Relaxed structures from a DFT study of the Frank partial of interstitial type in ZnTe (F-43m)

They can include metastable forms and reference structures, such as a clean host or a free molecule. Learned potentials proposed many of the starting structures, and made any amorphous part.

A clean dipole's atoms and cell (156 Te and 156 Zn atoms), relaxed in r2SCAN:
312
Lattice="22.7168 -23.0312 -0.118 22.2745 23.0312 -0.1496 0 0 8.6483" pbc="T T T"
Te 37.057 -2.115 -0.216
Zn 41.471 -1.321 -0.21
Te 41.26 1.292 -0.205
Zn 38.784 2.161 -0.21
Te 31.331 3.194 -0.186
Zn 33.551 4.665 -0.199
Te 38.645 4.744 -0.211
Te 33.662 7.375 -0.197
Zn 28.639 7.848 -0.176
Zn 36.03 8.666 -0.221
Te 28.697 10.496 -0.166
Zn 31.122 11.642 -0.183
Te 23.743 -18.14 -0.077
Zn 18.83 -17.325 -0.072
Zn 26.21 -17.253 -0.089
Te 18.793 -14.702 -0.088
Te 26.213 -14.626 -0.116
Zn 28.741 -13.886 -0.134
Zn 21.259 -13.73 -0.102
Te 23.715 13.723 -0.136
Zn 26.182 14.692 -0.145
Te 18.758 17.278 -0.112
Te 26.16 17.331 -0.121
Zn 21.229 18.153 -0.112
Te 21.205 20.798 -0.08
Zn 23.825 -20.781 -0.025
Te 8.923 -8.742 -0.017
Zn 11.296 -7.46 -0.049
Te 11.303 -4.787 -0.025
Zn 6.324 -4.702 0.037
Te 8.46 4.587 0.043
Zn 11.054 5.058 0.045
Te 6.314 -2.077 0.135
Zn 3.819 -1.275 0.085
Te 3.559 1.341 0.152
Zn 8.343 1.981 0.325
Te 10.27 0.18 0.372
Zn 12.447 -0.083 1.732
Te 33.087 -0.978 1.772
Te 32.532 -11.656 1.942
Te 35.122 -8.571 1.948
Zn 40.29 -4.855 1.945
Zn 32.836 -3.735 1.935
Te 17.393 -0.487 1.934
Zn 42.458 2.216 1.937
Zn 29.97 4.29 1.859
Te 29.956 6.98 1.927
Zn 32.346 8.199 1.929
Te 29.956 -14.842 2.01
Zn 24.997 -13.721 2.047
Te 25.015 -11.077 2.021
Zn 27.55 -10.296 2.004
Zn 19.993 -10.242 2.037
Te 20.027 -7.577 2.011
Te 27.58 -7.634 1.985
Zn 15.007 -7.054 2.022
Zn 30.146 -6.931 1.965
Zn 22.534 -6.643 1.999
Te 37.763 -5.55 1.971
Te 15.035 -4.369 1.967
Te 30.207 -4.222 1.961
Te 22.564 -3.979 1.979
Zn 17.453 -3.194 1.973
Zn 25.109 -3.109 1.977
Te 40.413 -2.239 1.995
Te 25.082 -0.436 1.96
Zn 19.92 0.434 1.964
Zn 27.618 0.464 1.973
Te 37.69 1.176 1.955
Te 19.844 3.106 1.989
Te 27.529 3.157 1.961
Zn 22.395 3.975 1.994
Te 34.933 4.154 2.004
Zn 14.639 4.287 2.011
Zn 37.319 5.37 1.979
Te 22.412 6.638 2.008
Te 14.818 7 2.027
Zn 24.93 7.556 2.002
Zn 17.377 7.667 2.014
Zn 9.818 8.739 2.041
Te 24.959 10.221 2.014
Te 17.419 10.327 2.025
Te 32.421 10.858 1.955
Zn 19.953 11.09 2.018
Zn 27.423 11.255 2.016
Te 19.975 13.732 2.028
Te 27.456 13.906 2.024
Zn 22.468 14.604 2.022
Zn 29.893 14.994 2.005
Te 22.451 17.245 2.038
Zn 24.905 18.185 2.036
Zn 22.413 21.727 2.047
Te 22.64 -21.711 2.112
Te 20.077 -18.182 2.083
Te 27.404 -18.142 2.083
Zn 22.531 -17.237 2.081
Te 15.058 -15.025 2.109
Te 22.506 -14.601 2.06
Zn 17.495 -13.934 2.076
Te 17.532 -11.281 2.055
Zn 12.537 -10.953 2.066
Te 12.627 -8.299 2.053
Te 12.079 3.737 2.056
Zn 12.427 11.799 2.052
Zn 15.018 14.878 2.059
Te 7.626 -5.405 2.197
Zn 9.962 -4.082 2.163
Te 2.588 -2.205 2.211
Zn 37.979 -1.4 2.157
Zn 7.221 5.567 2.155
Zn 4.678 2.28 2.331
Zn 7.272 -1.19 2.41
Te 7.12 1.399 2.532
Te 9.862 -1.486 2.745
Zn 35.308 1.686 2.871
Te 13.646 -0.821 3.965
Zn 11.059 5.172 4
Zn 31.32 -10.687 4.121
Te 31.301 -8.021 4.12
Zn 33.893 -7.542 4.103
Zn 26.352 -6.666 4.145
Te 33.913 -4.876 4.107
Zn 36.561 -4.527 4.101
Te 18.75 -4.049 4.141
Te 26.421 -3.989 4.136
Zn 13.697 -3.579 4.094
Zn 28.999 -3.157 4.125
Zn 21.266 -3.112 4.141
Te 36.431 -1.966 4.112
Zn 41.62 -1.322 4.111
Te 21.247 -0.442 4.116
Te 28.919 -0.41 4.133
Zn 16.068 0.397 4.087
Zn 23.788 0.442 4.131
Zn 33.462 0.477 4.105
Zn 31.209 1.063 4.115
Te 41.36 1.283 4.121
Zn 38.881 2.077 4.114
Te 15.962 3.15 4.114
Te 23.713 3.107 4.15
Te 31.158 3.773 4.143
Zn 18.529 3.991 4.149
Zn 26.249 4.021 4.146
Te 38.693 4.685 4.11
Zn 33.562 4.929 4.131
Te 33.631 7.561 4.131
Zn 28.706 7.728 4.146
Zn 36.023 8.754 4.112
Zn 31.133 11.582 4.137
Zn 18.848 -17.331 4.25
Te 18.799 -14.707 4.234
Te 26.21 -14.632 4.212
Zn 28.75 -13.928 4.188
Zn 21.264 -13.73 4.222
Te 28.75 -11.285 4.161
Te 21.274 -11.082 4.198
Zn 16.242 -10.492 4.218
Zn 23.775 -10.171 4.181
Te 16.297 -7.827 4.19
Zn 11.336 -7.619 4.227
Te 23.815 -7.513 4.16
Zn 18.742 -6.73 4.173
Te 11.389 -4.981 4.208
Te 18.588 6.677 4.175
Te 26.228 6.695 4.156
Zn 21.128 7.512 4.17
Te 11.048 7.783 4.187
Zn 13.667 8.116 4.184
Te 21.175 10.172 4.181
Te 28.722 10.412 4.156
Te 13.652 10.786 4.209
Zn 23.679 11.069 4.173
Zn 16.235 11.311 4.194
Te 23.693 13.72 4.188
Te 16.241 13.937 4.206
Zn 18.777 14.649 4.199
Zn 26.153 14.692 4.179
Te 18.788 17.27 4.212
Te 26.114 17.32 4.206
Zn 21.26 18.147 4.212
Te 21.325 20.79 4.239
Zn 23.755 -20.772 4.29
Te 23.732 -18.134 4.25
Zn 26.208 -17.255 4.25
Te 13.819 -11.631 4.257
Te 8.926 -8.798 4.3
Zn 6.275 -4.733 4.35
Zn 3.636 -1.272 4.42
Te 3.476 1.344 4.449
Te 8.45 4.796 4.354
Te 6.085 -2.131 4.502
Zn 8.399 2.245 4.677
Zn 35.301 1.671 5.368
Te 9.861 -1.812 5.91
Te 10.825 1.808 5.939
Zn 37.985 -1.399 6.062
Te 37.762 -5.55 6.228
Zn 40.29 -4.856 6.247
Te 40.418 -2.239 6.23
Zn 12.175 -0.459 6.175
Te 17.426 -0.487 6.222
Te 34.934 4.141 6.249
Zn 37.319 5.36 6.246
Te 32.535 -11.69 6.277
Te 25.013 -11.074 6.344
Zn 27.549 -10.295 6.317
Te 35.119 -8.575 6.252
Te 20.03 -7.578 6.334
Te 27.58 -7.632 6.304
Zn 14.99 -7.034 6.341
Zn 30.145 -6.925 6.278
Zn 22.536 -6.644 6.321
Te 15.007 -4.346 6.277
Te 30.208 -4.217 6.285
Te 22.566 -3.979 6.303
Zn 32.837 -3.73 6.282
Zn 17.44 -3.197 6.299
Zn 25.111 -3.108 6.296
Te 25.079 -0.435 6.306
Zn 19.943 0.44 6.266
Zn 27.616 0.464 6.294
Te 37.691 1.175 6.272
Zn 42.463 2.217 6.305
Te 19.839 3.109 6.311
Te 27.528 3.158 6.328
Zn 22.391 3.975 6.307
Te 12.152 4.225 6.3
Zn 14.872 4.213 6.304
Te 22.414 6.637 6.324
Zn 24.931 7.554 6.316
Zn 17.373 7.651 6.345
Zn 32.345 8.208 6.333
Te 24.957 10.217 6.327
Te 32.42 10.87 6.317
Zn 19.946 11.081 6.35
Zn 27.421 11.244 6.303
Te 27.448 13.892 6.327
Zn 29.884 14.963 6.314
Te 20.074 -18.181 6.42
Te 27.418 -18.164 6.407
Zn 22.527 -17.237 6.413
Te 15.063 -15.036 6.402
Te 29.954 -14.844 6.367
Te 22.505 -14.6 6.387
Zn 17.498 -13.939 6.395
Zn 24.995 -13.717 6.371
Te 17.536 -11.286 6.375
Zn 12.527 -10.915 6.439
Zn 19.996 -10.243 6.359
Te 12.597 -8.252 6.439
Zn 10.024 -4.355 6.379
Zn 29.968 4.294 6.425
Te 14.788 6.972 6.355
Te 29.955 6.985 6.364
Zn 9.825 8.686 6.392
Te 17.407 10.313 6.359
Zn 12.424 11.797 6.371
Te 19.971 13.725 6.365
Zn 22.465 14.6 6.359
Zn 15.016 14.878 6.357
Te 22.449 17.242 6.381
Zn 24.901 18.188 6.382
Zn 22.397 21.731 6.439
Te 22.646 -21.706 6.472
Te 7.606 -5.446 6.497
Te 33.081 -0.965 6.451
Te 2.569 -2.202 6.615
Zn 7.406 -1.187 6.569
Zn 4.632 2.249 6.605
Zn 7.236 5.569 6.564
Te 7.073 1.367 6.731
Te 13.808 -0.902 8.248
Zn 31.326 -10.658 8.432
Te 31.319 -7.99 8.44
Zn 33.927 -7.573 8.426
Te 33.97 -4.892 8.43
Zn 36.613 -4.671 8.425
Zn 34.652 -1.435 8.432
Te 21.219 -0.442 8.447
Zn 31.526 0.118 8.446
Zn 16.161 0.405 8.378
Te 28.753 -11.252 8.483
Te 21.27 -11.083 8.524
Zn 16.243 -10.503 8.536
Zn 23.771 -10.179 8.507
Te 16.295 -7.83 8.501
Te 23.805 -7.524 8.485
Zn 18.741 -6.734 8.494
Zn 26.341 -6.694 8.47
Te 18.748 -4.051 8.461
Te 26.39 -4.022 8.46
Zn 13.721 -3.597 8.459
Zn 28.955 -3.224 8.451
Zn 21.265 -3.111 8.462
Te 28.934 -0.508 8.455
Zn 23.756 0.44 8.459
Te 23.686 3.107 8.473
Te 15.949 3.151 8.502
Zn 18.52 3.99 8.481
Zn 26.205 4.029 8.47
Te 18.596 6.676 8.5
Te 26.206 6.711 8.482
Zn 21.139 7.51 8.491
Zn 13.643 8.102 8.536
Te 21.188 10.17 8.505
Te 13.632 10.773 8.531
Zn 23.694 11.07 8.497
Zn 16.214 11.316 8.52
Te 16.216 13.948 8.529
Zn 18.754 14.653 8.523
Te 13.839 -11.703 8.567
Te 11.034 7.698 8.553

A clean dipole's atoms and cell (156 Te and 156 Zn atoms), relaxed in r2SCAN:
312
Lattice="22.5345 -23.0412 -0.1418 22.3223 23.0412 -0.2139 0 0 8.6483" pbc="T T T"
Zn 38.9 2.132 -0.305
Zn 33.549 4.716 -0.272
Zn 28.56 -13.843 -0.159
Te 28.577 -11.215 -0.185
Zn 23.621 -10.183 -0.163
Te 31.126 -7.931 -0.219
Te 23.645 -7.529 -0.173
Zn 33.709 -7.41 -0.21
Zn 26.164 -6.675 -0.185
Te 33.696 -4.728 -0.153
Te 26.212 -4.01 -0.179
Zn 28.769 -3.211 -0.182
Zn 23.632 0.425 -0.171
Te 23.615 3.09 -0.183
Te 31.331 3.137 -0.222
Zn 26.169 3.972 -0.195
Te 26.165 6.641 -0.213
Te 26.173 17.28 -0.22
Te 21.323 20.8 -0.19
Zn 23.819 -20.816 -0.065
Te 23.633 -18.173 -0.112
Zn 18.78 -17.343 -0.12
Zn 26.084 -17.278 -0.107
Te 26.068 -14.646 -0.141
Zn 21.15 -13.747 -0.135
Te 28.797 -0.509 -0.14
Zn 31.35 0.349 -0.136
Te 13.628 10.894 -0.111
Zn 6.287 -4.736 -0.018
Zn 3.793 -1.313 0.028
Te 6.257 -2.119 0.107
Te 8.361 4.748 0.058
Te 3.739 1.319 0.158
Zn 8.676 2.151 0.418
Zn 35.28 1.781 0.845
Te 11.304 1.813 0.9
Te 9.865 -1.758 1.401
Zn 37.807 -1.285 1.75
Zn 40.113 -4.795 1.834
Te 40.233 -2.187 1.812
Te 37.714 1.288 1.845
Zn 42.519 2.203 1.834
Zn 37.335 5.372 1.821
Zn 32.29 8.109 1.84
Te 32.349 -11.554 1.911
Te 34.922 -8.443 1.941
Zn 29.951 -6.889 1.95
Te 37.55 -5.408 1.856
Zn 30.01 4.029 1.936
Te 34.952 4.168 1.863
Te 29.958 6.749 1.909
Te 24.921 10.175 1.946
Te 32.363 10.765 1.859
Zn 27.414 11.144 1.913
Te 27.445 13.802 1.918
Zn 29.869 14.928 1.883
Zn 24.948 18.157 1.948
Te 20 -18.207 2.042
Zn 22.44 -17.262 2.048
Te 14.97 -15.055 2.04
Te 29.77 -14.765 2.002
Te 22.386 -14.624 2.028
Zn 17.4 -13.966 2.03
Zn 24.858 -13.729 2.019
Te 17.417 -11.322 2.019
Te 24.859 -11.084 1.999
Zn 12.424 -11.033 2.031
Zn 19.861 -10.263 2.01
Zn 27.369 -10.263 1.98
Te 12.52 -8.39 2.001
Te 19.885 -7.599 1.996
Te 27.398 -7.612 1.974
Zn 14.884 -7.123 2.001
Zn 22.376 -6.652 1.989
Te 14.92 -4.445 1.971
Zn 9.97 -4.278 1.996
Te 29.994 -4.205 1.977
Te 22.401 -3.987 1.985
Zn 32.586 -3.569 2.034
Zn 17.303 -3.238 1.982
Zn 24.931 -3.116 1.984
Te 17.244 -0.513 1.965
Te 24.944 -0.448 1.994
Zn 19.77 0.426 1.982
Zn 27.498 0.414 2.013
Te 19.734 3.108 1.986
Te 27.478 3.092 1.969
Zn 22.305 3.964 1.979
Te 12.055 4.268 1.977
Zn 14.778 4.32 1.974
Te 22.35 6.627 1.976
Te 14.758 7.065 2.029
Zn 24.885 7.515 1.951
Zn 17.345 7.727 2.002
Zn 9.781 8.865 2.009
Te 17.379 10.389 2.005
Zn 19.93 11.122 1.978
Te 19.959 13.764 1.976
Zn 22.47 14.604 1.953
Zn 15.001 15.021 2.009
Te 22.474 17.242 1.96
Zn 22.499 21.711 1.974
Te 22.651 -21.737 2.091
Te 7.578 -5.49 2.133
Te 32.62 -0.791 2.082
Zn 12.01 -0.532 2.109
Zn 12.419 11.935 2.058
Te 2.621 -2.237 2.192
Te 4.73 4.842 2.202
Zn 7.19 5.673 2.214
Zn 7.512 -1.243 2.316
Zn 4.939 2.207 2.336
Te 7.413 1.359 2.54
Zn 34.615 0.068 3.7
Te 36.466 -1.894 3.916
Zn 36.326 -4.479 4.022
Zn 41.419 -1.319 3.977
Te 41.361 1.293 3.993
Zn 38.9 2.132 4.019
Te 38.668 4.724 3.986
Te 33.587 7.385 3.995
Zn 35.967 8.645 3.989
Zn 31.077 11.521 4.026
Te 28.577 -11.215 4.14
Zn 31.13 -10.579 4.082
Te 31.126 -7.931 4.105
Zn 33.709 -7.41 4.114
Zn 26.164 -6.676 4.139
Te 11.277 -5.035 4.138
Te 18.611 -4.074 4.145
Te 26.212 -4.01 4.145
Zn 13.597 -3.708 4.127
Zn 28.769 -3.211 4.142
Zn 21.108 -3.12 4.147
Te 21.083 -0.446 4.146
Zn 15.887 0.282 4.121
Te 15.839 3.141 4.14
Te 23.615 3.09 4.141
Te 31.331 3.137 4.102
Zn 18.423 4 4.149
Zn 26.169 3.972 4.13
Zn 33.549 4.715 4.052
Te 26.165 6.641 4.111
Zn 21.081 7.52 4.14
Zn 28.669 7.612 4.073
Te 21.144 10.18 4.138
Te 28.687 10.295 4.071
Zn 23.664 11.052 4.111
Te 23.696 13.702 4.112
Zn 26.18 14.64 4.085
Zn 18.763 14.709 4.14
Te 18.777 17.329 4.136
Te 26.173 17.28 4.104
Zn 21.274 18.161 4.125
Te 21.323 20.8 4.134
Te 23.633 -18.173 4.213
Zn 18.78 -17.343 4.204
Zn 26.084 -17.278 4.217
Te 18.699 -14.726 4.193
Te 26.068 -14.646 4.183
Zn 28.56 -13.843 4.165
Zn 21.15 -13.747 4.189
Te 13.719 -11.751 4.192
Te 21.136 -11.101 4.173
Zn 16.12 -10.558 4.181
Zn 23.621 -10.183 4.161
Te 16.179 -7.894 4.163
Zn 11.228 -7.664 4.16
Te 23.645 -7.529 4.151
Zn 18.599 -6.76 4.158
Te 33.696 -4.728 4.171
Te 13.534 -1.009 4.178
Te 28.797 -0.509 4.184
Zn 31.35 0.349 4.188
Zn 23.632 0.425 4.153
Zn 10.856 5.345 4.186
Te 18.525 6.7 4.161
Te 11.018 7.922 4.158
Zn 13.644 8.225 4.198
Te 13.628 10.894 4.213
Zn 16.212 11.421 4.17
Te 16.206 14.054 4.168
Zn 23.819 -20.816 4.259
Te 8.833 -8.876 4.252
Zn 6.287 -4.736 4.306
Te 6.257 -2.119 4.431
Zn 3.793 -1.313 4.352
Te 8.361 4.748 4.382
Te 3.739 1.319 4.482
Zn 8.676 2.151 4.742
Te 11.304 1.813 5.224
Zn 35.28 1.78 5.172
Te 9.865 -1.758 5.725
Te 40.233 -2.187 6.136
Zn 37.807 -1.285 6.074
Zn 37.335 5.372 6.145
Te 32.349 -11.554 6.235
Te 37.55 -5.408 6.18
Zn 40.113 -4.795 6.158
Te 37.715 1.288 6.169
Zn 42.519 2.203 6.158
Te 34.952 4.168 6.187
Te 29.958 6.749 6.233
Zn 32.29 8.109 6.164
Te 32.363 10.765 6.184
Zn 27.414 11.144 6.237
Te 27.445 13.802 6.243
Zn 29.869 14.928 6.207
Te 29.77 -14.765 6.326
Zn 24.858 -13.729 6.343
Te 17.417 -11.322 6.343
Te 24.859 -11.084 6.323
Zn 19.861 -10.263 6.334
Zn 27.369 -10.263 6.304
Te 12.52 -8.39 6.325
Te 34.922 -8.443 6.265
Te 19.885 -7.599 6.321
Te 27.398 -7.612 6.299
Zn 14.884 -7.123 6.325
Zn 29.951 -6.89 6.274
Zn 22.376 -6.652 6.313
Te 14.92 -4.445 6.295
Zn 9.97 -4.278 6.32
Te 29.994 -4.205 6.301
Te 22.401 -3.987 6.309
Zn 17.303 -3.238 6.306
Zn 24.932 -3.115 6.309
Te 17.244 -0.513 6.289
Te 24.944 -0.448 6.318
Zn 19.77 0.426 6.306
Zn 27.499 0.414 6.337
Te 19.734 3.108 6.31
Te 27.478 3.092 6.293
Zn 22.305 3.964 6.304
Zn 30.01 4.029 6.26
Te 12.055 4.268 6.301
Zn 14.778 4.32 6.299
Te 22.35 6.627 6.3
Zn 24.885 7.515 6.276
Zn 17.345 7.727 6.326
Zn 9.781 8.865 6.333
Te 24.921 10.175 6.271
Te 17.379 10.389 6.329
Zn 19.93 11.122 6.303
Te 19.959 13.764 6.3
Zn 22.47 14.604 6.277
Zn 15.001 15.021 6.333
Te 22.474 17.242 6.284
Zn 24.948 18.157 6.272
Zn 22.499 21.711 6.298
Te 22.651 -21.737 6.416
Te 20 -18.207 6.366
Zn 22.439 -17.262 6.372
Te 14.97 -15.055 6.364
Te 22.386 -14.624 6.352
Zn 17.4 -13.966 6.355
Zn 12.424 -11.033 6.355
Zn 32.585 -3.57 6.358
Te 32.619 -0.792 6.406
Zn 12.01 -0.532 6.433
Te 14.758 7.065 6.353
Zn 12.419 11.935 6.382
Te 7.578 -5.49 6.457
Te 2.621 -2.237 6.516
Te 4.73 4.842 6.527
Zn 7.19 5.673 6.538
Zn 7.512 -1.243 6.64
Zn 4.939 2.207 6.66
Te 7.413 1.359 6.864
Zn 34.615 0.068 8.022
Te 36.466 -1.894 8.24
Zn 36.326 -4.479 8.346
Zn 41.419 -1.319 8.301
Te 41.362 1.293 8.317
Te 38.668 4.724 8.31
Te 33.587 7.385 8.319
Zn 35.967 8.645 8.313
Zn 31.13 -10.579 8.406
Zn 15.887 0.282 8.445
Zn 28.669 7.612 8.398
Te 28.687 10.295 8.395
Zn 23.664 11.052 8.436
Zn 31.077 11.521 8.35
Te 23.696 13.702 8.436
Zn 26.18 14.64 8.409
Zn 21.274 18.161 8.449
Te 18.699 -14.726 8.517
Te 13.718 -11.75 8.516
Te 21.136 -11.101 8.497
Zn 16.12 -10.558 8.505
Te 16.179 -7.894 8.487
Zn 11.228 -7.664 8.485
Zn 18.599 -6.76 8.482
Te 11.277 -5.035 8.462
Te 18.611 -4.074 8.469
Zn 13.597 -3.708 8.451
Zn 21.108 -3.12 8.471
Te 13.534 -1.009 8.502
Te 21.083 -0.446 8.47
Te 15.839 3.141 8.464
Zn 18.423 4 8.474
Zn 10.856 5.345 8.51
Te 18.525 6.7 8.485
Zn 21.081 7.52 8.464
Te 11.018 7.922 8.482
Zn 13.644 8.225 8.522
Te 21.144 10.18 8.462
Zn 16.212 11.421 8.495
Te 16.206 14.054 8.492
Zn 18.763 14.709 8.464
Te 18.777 17.329 8.46
Te 8.833 -8.876 8.576
